Relaxed structures from a DFT study of interstitial Zn in GaAl7N8 (Cm)

They can include metastable forms and reference structures, such as a clean host or a free molecule. Learned potentials proposed many of the starting structures, and made any amorphous part.

A periodic cell (Al28Ga4N32Zn, charge +2), relaxed in r2SCAN:
65
Lattice="-5.0094 -6.2314 -5.3961 5.0094 -6.2314 5.3961 -5.0098 -6.2314 5.3975" pbc="T T T"
Al -4.926 -7.727 -2.605
N -4.4 -9.365 -1.84
Al -2.498 -9.363 -1.78
N -4.397 -6.198 -1.77
Al -2.498 -6.211 -1.796
Al -5.046 -12.452 -0.002
N -6.973 -9.363 -0.01
Ga -5.027 -9.361 0.013
N -1.906 -9.364 0.005
Al -0.002 -9.362 0.005
Al -5.041 -6.272 0
N -1.968 -6.233 -0.007
Ga -0.019 -6.228 -0.006
N -2.276 -3.131 0.018
Ga -0.021 -0.035 -0.01
N -4.401 -10.956 0.901
Al -7.527 -10.908 0.897
Al -2.51 -10.924 0.873
N 0.607 -10.906 0.9
N -4.4 -7.77 0.903
Al -2.509 -7.801 0.872
N 0.609 -7.82 0.902
Al -2.686 -4.761 0.873
N 0.658 -4.636 0.946
N 0.648 -1.627 0.947
Zn -0.876 -3.132 1.287
N -1.875 -14.074 2.645
N -1.878 -4.657 2.647
N -6.928 -14.024 2.744
Al -5.042 -14.029 2.746
N -1.87 -10.965 2.651
N -6.906 -10.908 2.69
Al -5.006 -10.924 2.679
Al 0.011 -10.928 2.669
Al -5.005 -7.806 2.68
N -1.87 -7.765 2.65
Al 0.01 -7.796 2.669
Al 0.079 -4.768 2.784
Al -2.382 -9.364 3.408
N -4.303 -9.365 3.472
N 0.553 -9.361 3.53
N -4.429 -15.594 3.596
Al -2.541 -15.598 3.612
N -4.384 -12.47 3.559
Al -2.493 -12.485 3.574
Al 2.48 -9.365 3.578
N -4.385 -6.256 3.557
N 0.614 -6.293 3.625
Al 2.513 -6.284 3.604
Al -2.494 -6.245 3.572
Al -4.063 -9.363 5.249
N -1.917 -12.515 5.371
N -2.11 -9.364 5.36
Ga -0.012 -9.363 5.369
N 3.039 -6.265 5.396
N -1.921 -6.215 5.37
Al -2.516 -14.052 6.297
N 0.46 -10.968 6.334
N 0.451 -7.756 6.334
Al 2.314 -7.737 6.27
Al -2.394 -11.011 6.355
Al -2.408 -7.716 6.354
N -1.897 -14.049 8.091
N -1.917 -10.934 8.143
Al -0.03 -10.927 8.141

A periodic cell (Al28Ga4N32Zn), relaxed in r2SCAN:
65
Lattice="-5.0094 -6.2314 -5.3961 5.0094 -6.2314 5.3961 -5.0098 -6.2314 5.3975" pbc="T T T"
Al -5.02 -7.748 -2.736
N -4.416 -9.326 -1.872
Al -2.558 -9.291 -1.838
N -4.436 -6.228 -1.789
Al -2.538 -6.221 -1.778
Al -2.504 -3.116 -1.783
Zn -1.345 -11.268 -0.698
Ga -9.597 -12.372 -0.05
N -6.833 -12.457 -0.002
Al -4.833 -12.467 0.005
N -1.953 -9.394 0.008
N -6.957 -9.308 -0.044
Ga -5.046 -9.288 -0.039
N -1.961 -6.235 0.015
Ga -0.011 -6.228 0.005
N -1.909 -3.073 0.012
Al 0.004 -3.056 0.006
Al -7.322 -10.879 0.946
N -4.407 -7.752 0.896
Al -2.525 -7.791 0.906
N 0.614 -7.821 0.895
Al -2.513 -4.654 0.892
N 0.605 -4.614 0.889
N 0.679 -1.555 0.916
N -4.607 -10.832 1.005
Al -2.772 -10.863 1.076
N 0.862 -10.775 1.061
Al -0.046 -7.859 2.644
Al -0.041 -4.626 2.639
N -6.924 -13.998 2.732
Al -5.033 -14.026 2.742
N -1.904 -13.991 2.668
N -1.907 -10.902 2.718
Al 0.031 -10.892 2.706
N -1.889 -7.873 2.66
Al -4.976 -7.777 2.692
N -1.898 -4.617 2.662
N -6.9 -10.909 2.797
Al -5.057 -10.888 2.798
N -4.14 -6.29 3.405
Al 2.227 -6.358 3.462
Al -2.304 -6.246 3.547
N 0.388 -6.243 3.456
N -4.395 -15.57 3.595
Al -2.505 -15.556 3.566
N -4.382 -12.461 3.569
Al -2.491 -12.466 3.607
N -4.422 -9.327 3.617
Al -2.526 -9.344 3.619
N 0.617 -9.331 3.588
Al -4.905 -15.632 5.419
N -1.911 -12.457 5.408
Al -0.005 -12.455 5.401
N -1.972 -9.357 5.406
Ga -0.037 -9.368 5.405
N 2.247 -6.206 5.368
Al -2.507 -14.026 6.277
Al -2.521 -10.906 6.289
N 0.607 -10.939 6.304
Al -2.422 -7.767 6.301
Al 2.391 -7.799 6.311
N 0.502 -7.838 6.38
N -1.906 -14.03 8.081
N -1.942 -10.937 8.118
Al 0.101 -10.947 8.108

A periodic cell (Al28Ga4N32Zn, charge -2), relaxed in r2SCAN:
65
Lattice="-5.0094 -6.2314 -5.3961 5.0094 -6.2314 5.3961 -5.0098 -6.2314 5.3975" pbc="T T T"
Al -5.038 -7.887 -2.867
N -4.54 -6.274 -1.981
N -4.398 -9.353 -1.83
Al -2.497 -9.351 -1.764
Al -2.65 -6.256 -1.847
N -6.842 -12.358 -0.052
Al -4.81 -6.407 -0.07
Al -4.991 -12.389 -0.033
N -7.005 -9.359 -0.011
Ga -5.07 -9.408 -0.006
N -1.919 -9.361 0.044
Al -0.01 -9.285 0.012
N -2.775 -6.361 -0.042
Ga 0.04 -5.896 0.075
Zn -1.02 -3.519 0.43
Al -7.546 -10.897 0.885
N -4.39 -10.944 0.95
Al -2.511 -10.936 0.899
N 0.586 -10.855 0.858
Al -2.649 -7.873 0.927
N 0.609 -7.745 0.865
Al -2.854 -4.854 0.936
N -4.522 -7.944 1.039
Al 0.071 -4.636 2.534
Al -0.063 -10.947 2.607
Al -0.027 -7.717 2.605
N -1.959 -14.051 2.665
N -6.939 -10.914 2.699
N -1.919 -10.935 2.666
N -1.904 -7.752 2.651
N -1.987 -4.685 2.654
N -6.843 -14.013 2.805
Al -4.979 -13.973 2.81
Al -4.986 -10.902 2.773
Al -5.038 -7.868 2.795
N 0.438 -9.342 3.396
Al 2.32 -9.376 3.505
Al -2.373 -9.342 3.502
N -4.394 -15.558 3.627
Al -2.516 -15.586 3.586
Al -2.438 -12.484 3.625
N -4.32 -12.435 3.593
N -4.365 -6.29 3.588
Al -2.479 -6.24 3.592
N 0.586 -6.214 3.58
Al 2.482 -6.244 3.612
N -4.275 -9.369 3.652
N -1.721 -12.591 5.335
Ga 0.128 -9.319 5.344
N 2.203 -9.423 5.358
N -1.927 -9.286 5.365
Ga -4.975 -6.302 5.422
N 3.049 -6.305 5.428
Al -3.904 -9.36 5.58
Al -2.5 -13.99 6.272
Al 2.348 -7.799 6.322
Al -1.905 -11.036 6.393
N 0.228 -10.989 6.406
N 0.429 -7.669 6.369
N -4.01 -7.641 6.371
Al -2.168 -7.646 6.362
N -3.721 -10.985 6.496
N -1.947 -14.054 8.134
N -1.792 -10.921 8.321
Al 0.023 -10.919 8.264

A periodic cell (Al28Ga4N32Zn, charge -4), relaxed in r2SCAN:
65
Lattice="-5.0094 -6.2314 -5.3961 5.0094 -6.2314 5.3961 -5.0098 -6.2314 5.3975" pbc="T T T"
Ga -4.975 -6.319 -5.294
Al -5.062 -8.033 -2.756
N -4.565 -6.307 -2.061
Al -2.685 -6.265 -1.931
Al -2.19 -9.251 -1.695
N -4.05 -9.25 -1.702
N -6.968 -9.416 -0.091
Ga -5.003 -9.426 -0.05
Al -4.788 -6.386 -0.126
N -2.781 -6.295 -0.124
N -2.204 -3.041 -0.124
N -1.875 -12.464 0.139
N -1.837 -9.33 0.137
Al 0.038 -9.299 0.091
Ga 0.072 -6.035 0.247
Al -0.031 -3.415 0.251
Al -2.811 -4.637 0.677
Al -7.514 -10.933 0.857
Al -2.518 -10.904 0.95
N 0.63 -10.887 0.891
Al -2.617 -7.8 0.929
N 0.728 -7.823 0.923
N 0.635 -1.703 0.905
N -4.415 -10.969 0.962
N -4.486 -7.929 1.007
Zn -1.015 -4.892 2.139
N -6.871 -13.965 2.648
Al -0.076 -10.903 2.642
Al -0.076 -7.516 2.617
N -2.905 -4.68 2.579
N -1.979 -14.081 2.69
Al -5.01 -13.941 2.727
N -6.959 -10.933 2.662
N -1.957 -10.92 2.73
N -2.03 -7.862 2.708
Al 1.07 -4.67 2.707
Al -5.048 -10.955 2.775
Al -5.018 -7.943 2.765
N 0.538 -9.298 3.395
Al -2.648 -15.595 3.545
Al 2.412 -9.329 3.484
Al -2.589 -6.277 3.546
N -4.376 -12.464 3.621
Al -2.479 -12.506 3.628
Al -2.59 -9.393 3.643
N -4.542 -6.38 3.641
N -4.594 -15.488 3.669
N -4.484 -9.456 3.712
Al 2.797 -6.362 3.702
N 0.963 -6.346 3.751
Ga 0.048 -9.19 5.245
N -1.701 -12.629 5.304
N -1.836 -9.238 5.314
N -1.916 -6.239 5.347
Al 0.03 -6.214 5.352
Al -1.873 -10.943 6.193
N 0.194 -10.899 6.183
Al -2.422 -14.033 6.254
N -3.68 -10.885 6.251
Al -2.501 -7.831 6.267
Al 2.448 -7.791 6.302
N 0.584 -7.702 6.355
N -1.852 -14.09 8.042
Al 0.187 -10.936 8.124
N -1.826 -10.926 8.231

A periodic cell (Al28Ga4N32Zn, charge -3, atomic moments summing to 0.4 μB), relaxed in r2SCAN:
65
Lattice="-5.0094 -6.2314 -5.3961 5.0094 -6.2314 5.3961 -5.0098 -6.2314 5.3975" pbc="T T T"
Ga -4.993 -6.308 -5.295
Al -5.044 -7.987 -2.738
N -4.56 -6.294 -2.048
Al -2.673 -6.265 -1.925
N -4.059 -9.234 -1.71
Al -2.198 -9.242 -1.698
N -6.977 -9.41 -0.074
Ga -5.01 -9.427 -0.055
Al -4.799 -6.39 -0.119
N -2.788 -6.309 -0.12
N -2.088 -3.107 -0.076
N -1.897 -12.48 0.121
N -1.843 -9.335 0.132
Al 0.029 -9.296 0.086
Ga 0.067 -6.024 0.217
Al 0 -3.364 0.17
Al -2.853 -4.677 0.695
N -4.411 -10.976 0.942
Al -7.513 -10.931 0.867
Al -2.519 -10.911 0.941
N 0.628 -10.881 0.892
Al -2.62 -7.808 0.926
N 0.702 -7.805 0.929
N 0.621 -1.696 0.907
N -4.491 -7.93 1.011
Zn -1.031 -4.849 2.181
N -6.865 -13.963 2.642
Al -0.065 -10.906 2.645
N -2.901 -4.694 2.596
N -1.958 -14.096 2.697
Al -5.004 -13.942 2.715
Al -5.029 -10.958 2.75
N -6.94 -10.942 2.666
N -1.945 -10.91 2.721
N -1.969 -7.812 2.698
Al -0.015 -7.632 2.651
Al 1.071 -4.64 2.69
Al -5.041 -7.933 2.754
N 0.582 -9.326 3.437
Al 2.461 -9.364 3.517
Al -2.658 -15.593 3.569
N -4.361 -12.463 3.604
Al -2.469 -12.504 3.624
Al -2.568 -9.371 3.616
N -4.553 -6.38 3.64
Al -2.635 -6.287 3.581
N -4.598 -15.488 3.666
N -4.463 -9.442 3.678
Al 2.754 -6.359 3.691
N 0.902 -6.337 3.708
N -1.716 -12.62 5.316
N -1.847 -9.229 5.303
Ga 0.025 -9.198 5.265
N -1.919 -6.238 5.349
Al 0.027 -6.223 5.35
Al -1.901 -10.934 6.186
N 0.191 -10.895 6.195
N -3.717 -10.845 6.23
Al -2.435 -14.032 6.261
Al -2.508 -7.824 6.271
Al 2.479 -7.816 6.309
N 0.612 -7.721 6.338
N -1.875 -14.097 8.06
Al 0.168 -10.933 8.131
N -1.852 -10.927 8.221

A periodic cell (Al28Ga4N32Zn, charge -1, atomic moments summing to 0.5 μB), relaxed in r2SCAN:
65
Lattice="-5.0094 -6.2314 -5.3961 5.0094 -6.2314 5.3961 -5.0098 -6.2314 5.3975" pbc="T T T"
Al -5.046 -7.762 -2.595
N -4.358 -9.33 -1.832
Al -2.469 -9.345 -1.806
N -4.406 -6.205 -1.774
Al -2.508 -6.223 -1.786
Al -2.309 -3.124 -1.822
N -7.007 -12.462 0.03
Ga -0.025 -12.396 -0.021
Ga -5.015 -9.372 -0.004
N -1.905 -9.351 -0.003
N -6.965 -9.337 0.021
Al 0 -9.329 0.015
N -1.913 -6.259 -0.017
N -1.779 -3.124 0.005
N -4.395 -10.979 0.871
Al -7.545 -10.883 0.92
Al -2.506 -10.923 0.869
N 0.592 -10.848 0.918
N -4.404 -7.76 0.87
Al -2.519 -7.788 0.863
N 0.619 -7.826 0.937
Al -2.336 -4.682 0.916
N 0.554 -4.708 0.962
N 0.403 -1.469 1.021
Al -5.051 -10.989 2.624
Al -5.032 -7.75 2.63
N -6.907 -14.011 2.705
Al -4.967 -14.026 2.685
N -6.896 -10.973 2.667
N -1.91 -10.909 2.678
Al 0.03 -10.875 2.719
N -1.974 -7.818 2.67
Al 0.033 -4.664 2.726
N -1.881 -14.025 2.791
Al 0.109 -7.813 2.77
N -1.853 -4.653 2.751
N -4.624 -9.375 3.423
Al -2.783 -9.441 3.429
N 0.866 -9.407 3.456
N -4.413 -15.58 3.619
Al -2.513 -15.573 3.62
N -4.378 -12.46 3.573
Al -2.494 -12.461 3.606
N -4.405 -6.229 3.55
Al -2.537 -6.183 3.565
N 0.684 -6.178 3.564
Al 2.545 -6.193 3.552
Zn -1.309 -8.155 4.689
N -2.817 -9.25 5.321
Ga -4.995 -12.486 5.405
N -1.895 -12.417 5.403
Al 0.025 -12.414 5.412
Ga 0.305 -9.43 5.442
Al -4.811 -9.333 5.386
Al 0.107 -6.345 5.366
N 3.074 -6.204 5.35
Al -2.503 -13.989 6.299
Al -2.532 -10.842 6.265
Al 2.691 -7.788 6.328
N 0.828 -11.049 6.399
Al -2.768 -7.706 6.45
N 0.86 -7.719 6.436
N -1.862 -10.861 8.05
N -1.88 -13.966 8.063
Al 0.03 -10.881 8.067

A periodic cell (Al28Ga4N32Zn, charge +1, atomic moments summing to 0.7 μB), relaxed in r2SCAN:
65
Lattice="-5.0094 -6.2314 -5.3961 5.0094 -6.2314 5.3961 -5.0098 -6.2314 5.3975" pbc="T T T"
Al -5.031 -7.762 -2.714
N -4.42 -9.334 -1.856
Al -2.559 -9.292 -1.831
N -4.439 -6.229 -1.801
Al -2.541 -6.223 -1.789
Zn -1.217 -11.22 -0.723
N -6.931 -12.458 0
Al -4.935 -12.465 0.007
N -2.509 -12.444 -0.015
N -1.926 -9.401 0.006
N -6.978 -9.314 -0.029
Ga -5.054 -9.304 -0.027
N -1.965 -6.241 0.005
Ga -0.018 -6.214 0.001
N -1.912 -3.085 0.008
Al -0.006 -3.087 0.003
Al -7.384 -10.863 0.949
N -4.408 -7.759 0.9
Al -2.523 -7.795 0.901
N 0.619 -7.787 0.918
Al -2.504 -4.659 0.88
N 0.608 -4.623 0.909
N 0.664 -1.597 0.935
N -4.578 -10.875 0.975
N 0.759 -10.794 1.014
Al -2.738 -10.884 1.055
N -6.918 -14.004 2.728
Al -5.027 -14.008 2.728
N -1.911 -14 2.681
N -1.92 -10.898 2.72
Al -0.001 -10.894 2.715
Al -5.005 -7.79 2.687
N -1.907 -7.849 2.669
Al -0.049 -7.834 2.665
N -1.911 -4.631 2.666
Al -0.041 -4.636 2.659
N -6.918 -10.905 2.768
Al -5.06 -10.892 2.776
N -4.234 -6.265 3.437
Al 2.265 -6.345 3.498
Al -2.357 -6.239 3.533
N 0.419 -6.237 3.521
N -4.402 -15.562 3.586
Al -2.506 -15.558 3.57
N -4.389 -12.455 3.569
Al -2.498 -12.463 3.609
N -4.431 -9.331 3.611
Al -2.535 -9.345 3.617
N 0.61 -9.331 3.568
Al 2.499 -9.346 3.61
Al -4.898 -15.547 5.419
N -1.908 -12.457 5.407
Al -0.005 -12.461 5.39
N -1.964 -9.361 5.405
Ga -0.028 -9.356 5.384
Ga -4.473 -6.216 5.384
Al -2.502 -14.01 6.288
Al -2.515 -10.912 6.292
N 0.618 -10.934 6.275
Al -2.433 -7.805 6.321
N 0.52 -7.799 6.349
Al 2.421 -7.804 6.314
Al 0.104 -10.908 8.044
N -1.914 -14.027 8.087
N -1.92 -10.933 8.129

A periodic cell (Al28Ga4N32Zn, charge +1, atomic moments summing to 0.7 μB), relaxed in r2SCAN:
65
Lattice="-5.0094 -6.2314 -5.3961 5.0094 -6.2314 5.3961 -5.0098 -6.2314 5.3975" pbc="T T T"
Al -5.048 -7.769 -2.743
Al -2.735 -9.457 -1.892
Al -7.378 -9.381 -1.927
N -4.591 -9.378 -1.906
N -4.45 -6.244 -1.816
Al -2.569 -6.242 -1.808
Al -2.52 -3.141 -1.78
Zn -1.08 -8.271 -0.619
N -1.976 -12.453 0.007
Ga -0.021 -12.445 0.001
N -7.105 -9.371 -0.006
Ga -4.994 -9.38 -0.004
N -2.49 -9.354 -0.011
N -2.003 -6.319 0.011
N -1.917 -3.151 0.013
Al -0.011 -3.128 0.003
N -4.521 -10.988 0.939
Al -2.604 -10.937 0.919
N 0.695 -10.923 0.939
Al -2.527 -4.709 0.892
N 0.608 -4.65 0.911
N 0.599 -1.594 0.902
Al -7.422 -11.015 0.96
Al -2.76 -7.787 1.028
N 0.78 -7.766 1.014
N -4.616 -7.738 0.962
N -6.943 -14.078 2.73
Al -4.937 -14.04 2.671
N -1.907 -14.001 2.659
Al -5.027 -10.919 2.731
N -1.907 -10.901 2.671
Al -0.012 -10.9 2.67
N -1.931 -7.819 2.701
Al -0.008 -7.815 2.703
N -1.905 -4.76 2.661
Al -0.048 -4.753 2.659
N -6.912 -10.938 2.751
Al -5.058 -7.799 2.782
N -4.258 -15.64 3.483
N -4.359 -12.457 3.533
Al -2.482 -12.459 3.57
N -4.425 -9.364 3.604
Al -2.524 -9.374 3.595
N 0.6 -9.37 3.559
Al -2.513 -6.263 3.611
N 0.572 -6.25 3.603
N -4.4 -6.241 3.571
Al 2.468 -6.25 3.612
Al -4.148 -15.591 5.388
Ga -4.931 -12.466 5.393
N -1.91 -12.437 5.367
Al -0.038 -12.438 5.369
N -1.967 -9.367 5.391
Ga -0.02 -9.373 5.39
N -1.905 -6.292 5.397
Al -0.019 -6.28 5.387
N 0.596 -10.959 6.303
Al -2.511 -10.916 6.284
Al -2.523 -7.826 6.291
N 0.61 -7.786 6.291
Al 2.498 -7.805 6.273
Al -2.346 -13.95 6.37
N -1.931 -10.936 8.09
Al -0.005 -10.932 8.088
N -1.905 -14.037 8.179

A periodic cell (Al28Ga4N32Zn, charge +1, atomic moments summing to 0.7 μB), relaxed in r2SCAN:
65
Lattice="-5.0094 -6.2314 -5.3961 5.0094 -6.2314 5.3961 -5.0098 -6.2314 5.3975" pbc="T T T"
Al -4.918 -7.79 -2.695
N -4.365 -9.363 -1.809
Al -2.48 -9.364 -1.779
N -4.406 -6.236 -1.795
Al -2.507 -6.227 -1.801
N -6.896 -12.403 -0.045
Al -5.036 -12.406 -0.026
N -6.964 -9.363 -0.015
Ga -5.014 -9.362 0.012
N -1.893 -9.364 0.012
Al 0.004 -9.364 0.007
Al -5.036 -6.319 -0.025
N -1.968 -6.236 -0.003
Al -7.525 -10.904 0.897
N -4.389 -10.941 0.928
Al -2.501 -10.915 0.886
N 0.61 -10.891 0.902
N -4.389 -7.784 0.928
Al -2.501 -7.812 0.885
N 0.61 -7.838 0.903
Al -2.749 -4.799 0.874
N 0.809 -4.778 0.946
N 0.808 -1.486 0.945
Zn -1.054 -3.13 1.186
N -1.909 -14.062 2.627
N -1.91 -4.665 2.628
N -1.885 -10.959 2.666
N -6.91 -10.908 2.699
Al -4.999 -10.908 2.711
Al -0.005 -10.945 2.664
Al -4.999 -7.819 2.711
N -1.885 -7.768 2.665
Al -0.006 -7.782 2.664
Al 0.09 -4.705 2.7
N -6.9 -14.025 2.76
Al -5.034 -14.024 2.758
Al -2.399 -9.363 3.469
N 0.516 -9.363 3.491
N -4.417 -15.595 3.595
Al -2.532 -15.595 3.604
N -4.382 -12.47 3.559
Al -2.492 -12.489 3.575
N -4.315 -9.363 3.556
Al 2.433 -9.364 3.556
N -4.381 -6.257 3.558
N 0.604 -6.259 3.6
Al 2.502 -6.269 3.594
Al -2.492 -6.239 3.575
N -1.886 -12.555 5.35
Ga -5.005 -12.468 5.395
Al -4.111 -9.364 5.394
N -2.075 -9.364 5.379
Ga 0.051 -9.363 5.363
N 2.488 -9.363 5.4
Ga -5.006 -6.259 5.392
N 3.041 -6.259 5.393
Al -2.515 -14.054 6.293
Al -2.315 -11.032 6.34
N 0.403 -11.011 6.335
Al -2.316 -7.696 6.34
N 0.402 -7.714 6.335
Al 2.258 -7.695 6.27
N -1.901 -14.051 8.095
N -1.89 -10.934 8.156
Al -0.024 -10.934 8.154

A periodic cell (Al28Ga4N32Zn, charge -1, atomic moments summing to 0.6 μB), relaxed in r2SCAN:
65
Lattice="-5.0094 -6.2314 -5.3961 5.0094 -6.2314 5.3961 -5.0098 -6.2314 5.3975" pbc="T T T"
Al -5.001 -7.755 -2.673
N -4.372 -9.338 -1.866
Al -2.478 -9.35 -1.82
N -4.413 -6.169 -1.814
Al -2.5 -6.154 -1.813
Al -1.69 -3.013 -1.764
N -6.907 -12.447 0.023
Al -5.009 -12.449 -0.005
N -6.969 -9.338 -0.006
Ga -5.026 -9.338 -0.038
N -1.879 -9.344 -0.016
Al -4.988 -6.209 -0.026
N -1.926 -6.214 -0.037
N -1.553 -3.159 0.165
Al -2.52 -10.916 0.832
N -4.357 -7.755 0.796
Al -2.516 -7.766 0.802
N -4.393 -10.922 0.852
Al -2.402 -4.652 0.905
Al -7.5 -10.868 0.952
N 0.621 -10.824 0.99
N 0.621 -7.835 0.959
N 0.618 -4.774 0.978
N 0.603 -1.467 0.976
N -2.047 -10.988 2.614
Al -4.783 -7.686 2.612
N -2.093 -7.682 2.611
Al -0.214 -7.746 2.636
Al -5.021 -14.07 2.658
N -6.928 -13.977 2.729
N -1.876 -14.029 2.723
Al -4.891 -10.956 2.651
N -6.792 -10.897 2.687
Al -0.139 -10.9 2.719
Al 0.001 -4.674 2.71
N -1.877 -4.647 2.731
N -4.387 -12.519 3.547
N -4.5 -9.329 3.539
N -4.399 -15.571 3.622
Al -2.507 -15.569 3.593
Al -2.517 -12.498 3.579
Al -2.348 -9.347 3.563
N 0.548 -6.266 3.586
Al 2.52 -6.348 3.581
Al -2.504 -6.159 3.617
N -4.354 -6.147 3.593
N -0.361 -9.344 3.709
Zn 1.281 -8.599 4.319
Ga -5.001 -18.634 5.402
Al -4.985 -15.573 5.411
Ga -5.01 -12.492 5.373
N -1.891 -12.442 5.366
N -2.458 -9.347 5.444
N 3.095 -6.223 5.373
Al -4.65 -9.356 5.481
Ga -0.401 -9.43 5.813
Al -2.462 -14.006 6.309
N 0.707 -10.999 6.328
Al 2.657 -7.817 6.281
N 0.709 -7.713 6.287
Al -2.555 -10.985 6.364
Al -2.558 -7.716 6.358
N -1.617 -13.893 7.946
N -1.923 -10.946 8.137
Al -0.012 -10.871 8.083

A periodic cell (Al28Ga4N32Zn, charge -2), relaxed in r2SCAN:
65
Lattice="-5.0094 -6.2314 -5.3961 5.0094 -6.2314 5.3961 -5.0098 -6.2314 5.3975" pbc="T T T"
Al -4.936 -7.855 -2.759
N -4.416 -9.419 -1.863
N -4.628 -6.216 -1.914
Al -2.545 -9.386 -1.82
Al -2.364 -6.245 -1.834
Al -5.005 -12.467 0.01
Ga -5.026 -9.398 -0.031
N -6.942 -9.346 -0.041
N -1.915 -9.324 -0.033
N -2.713 -6.255 -0.038
N -1.909 -3.129 0.025
Al -0.003 -3.117 -0.002
Al -4.662 -6.251 0.059
Ga -0.422 -6.317 0.543
Al -7.543 -10.886 0.802
N 0.632 -10.879 0.788
N 0.595 -1.578 0.844
Al -2.491 -10.891 0.904
Al -2.584 -7.838 0.949
Al -2.561 -4.675 0.943
N 0.812 -4.525 0.905
N -4.411 -10.97 0.965
N -4.439 -7.924 0.99
N 0.753 -7.939 0.951
N -1.663 -10.765 2.536
N -7.078 -14.112 2.603
N -7.108 -10.817 2.605
Al 0.177 -10.8 2.596
Al -0.046 -4.757 2.604
Al -5.17 -14.015 2.737
N -1.825 -14.037 2.677
Al -5.216 -10.894 2.665
Al -5.025 -7.806 2.719
N -1.963 -7.841 2.746
Al -0.039 -7.759 2.666
N -1.965 -4.632 2.744
N -4.389 -6.235 3.538
N -4.437 -15.515 3.595
Al -2.53 -15.513 3.588
Al -1.719 -12.364 3.608
Al -2.525 -9.47 3.58
N -4.484 -9.39 3.593
N 0.641 -9.274 3.588
Al 2.494 -9.296 3.613
Al -2.498 -6.242 3.58
N 0.595 -6.235 3.622
Al 2.484 -6.231 3.592
N -5.416 -12.479 3.761
Zn -3.753 -11.758 4.4
Al -5.005 -15.55 5.381
N -1.903 -9.332 5.356
Ga 0.01 -9.291 5.399
N -1.899 -6.237 5.383
N 3.027 -6.235 5.393
Ga 4.97 -6.228 5.359
N -1.578 -12.508 5.558
Al -2.54 -7.814 6.22
Al -2.394 -14.017 6.309
Al -2.312 -10.914 6.301
Al 2.494 -7.776 6.343
N 0.569 -10.806 6.39
N 0.599 -7.71 6.396
N -1.888 -14.004 8.144
N -1.873 -10.919 8.146
Al 0.005 -10.874 8.134

A periodic cell (Al28Ga4N32Zn, charge -2), relaxed in r2SCAN:
65
Lattice="-5.0094 -6.2314 -5.3961 5.0094 -6.2314 5.3961 -5.0098 -6.2314 5.3975" pbc="T T T"
Al -5.063 -7.762 -2.649
Al -2.212 -3.1 -1.929
N -4.399 -9.322 -1.83
Al -2.51 -9.331 -1.782
N -4.435 -6.187 -1.793
Al -2.516 -6.19 -1.77
N -1.993 -12.462 0.007
N -6.957 -12.446 0.015
Ga -5.028 -9.353 0.002
N -6.972 -9.322 0.03
N -1.896 -9.338 0.013
N -1.87 -6.275 -0.028
Al -4.991 -6.242 0.029
N -1.841 -3.116 -0.019
N 0.584 -10.903 0.834
Al -7.548 -10.878 0.922
N -4.394 -10.929 0.874
Al -2.519 -10.898 0.881
N -4.378 -7.796 0.879
Al -2.49 -7.777 0.897
N 0.616 -7.795 0.889
Al -2.27 -4.726 0.959
N 0.522 -4.703 0.979
N 0.432 -1.451 0.984
Al -0.008 -10.895 2.6
Al -5.046 -14.05 2.693
N -6.994 -13.967 2.743
N -1.921 -14.018 2.75
N -6.823 -10.98 2.658
Al -4.966 -10.947 2.653
N -1.915 -10.879 2.686
N -1.892 -7.789 2.703
Al 0.033 -7.837 2.701
Al -4.962 -7.722 2.652
Al 0.03 -4.691 2.764
N -1.833 -4.648 2.79
N 0.998 -9.384 3.033
N -4.504 -9.338 3.487
N -4.399 -6.175 3.523
N -4.403 -15.558 3.638
Al -2.527 -15.571 3.624
N -4.36 -12.462 3.556
Al -2.49 -12.443 3.612
Al -2.538 -9.322 3.606
N 0.569 -6.285 3.621
Al 2.459 -6.264 3.629
Al -2.515 -6.207 3.594
Zn 0.814 -10.012 4.824
Al -4.999 -15.566 5.397
Ga -4.977 -12.48 5.364
N -1.903 -12.411 5.428
Al -4.774 -9.311 5.407
N -2.704 -9.226 5.436
Al -0.025 -6.247 5.407
Ga -0.715 -9.195 6.037
Al -2.517 -13.993 6.322
Al 2.516 -7.803 6.314
N 0.947 -11.242 6.413
Al -2.568 -10.873 6.381
Al -2.727 -7.635 6.385
N 0.661 -7.61 6.395
Al -0.064 -10.768 7.946
N -1.816 -13.929 8.064
N -2.018 -10.943 8.197
Ga -0.078 -12.421 10.704

A periodic cell (Al28Ga4N32Zn, charge -4), relaxed in r2SCAN:
65
Lattice="-5.0094 -6.2314 -5.3961 5.0094 -6.2314 5.3961 -5.0098 -6.2314 5.3975" pbc="T T T"
Al -4.911 -7.825 -2.776
N -4.568 -6.179 -1.949
Al -2.332 -6.179 -1.883
N -4.419 -9.369 -1.829
Al -2.56 -9.385 -1.819
N -6.926 -9.304 -0.084
N -1.901 -9.321 -0.054
N -2.619 -6.122 -0.068
N -6.915 -12.45 0.001
Al -5.016 -12.443 0.045
N -2.02 -12.446 -0.008
Al -0.004 -9.393 0.017
Ga -5.005 -9.293 -0.007
Al -0.035 -3.161 -0.02
N -1.92 -3.063 0.005
Al -4.562 -6.199 0.063
Ga -0.007 -6.614 0.62
N 0.616 -11.01 0.713
Al -7.577 -10.828 0.779
N 0.576 -1.616 0.819
N -4.402 -10.903 0.924
Al -2.484 -10.851 0.908
Al -2.374 -7.707 0.929
Al -2.552 -4.591 0.915
N -4.29 -7.864 0.982
N 0.625 -4.544 1.003
N 0.853 -8.541 1.386
N -1.612 -10.713 2.527
Al 0.266 -10.679 2.54
N -7.137 -14.132 2.592
Al -5.233 -10.814 2.611
N -7.179 -10.713 2.574
Al -5.228 -14.03 2.682
N -1.804 -14.007 2.661
Al -5.009 -7.766 2.668
Al -0.049 -4.69 2.708
N -1.938 -4.64 2.719
Al -0.104 -7.864 2.804
N -2.002 -7.845 2.831
N -5.455 -12.408 3.395
N -4.405 -6.218 3.53
N -4.457 -15.502 3.602
Al -2.53 -15.484 3.564
Al -1.617 -12.296 3.635
Al -2.587 -9.512 3.594
N -4.519 -9.351 3.573
Al 2.44 -9.216 3.59
Al -2.52 -6.229 3.595
N 0.56 -6.234 3.636
Al 2.456 -6.221 3.58
N 0.607 -9.298 3.794
Zn -3.792 -12.171 4.27
Ga 4.931 -6.301 5.329
N -1.993 -9.378 5.391
Ga -0.072 -9.336 5.506
N -1.433 -12.479 5.561
Al -2.525 -13.961 6.248
Al -2.48 -11.014 6.225
Al -2.575 -7.816 6.21
Al 2.474 -7.753 6.338
N 0.582 -7.714 6.388
N 0.612 -10.783 6.465
N -1.87 -13.944 8.118
N -1.931 -10.918 8.112
Al -0.045 -10.878 8.145
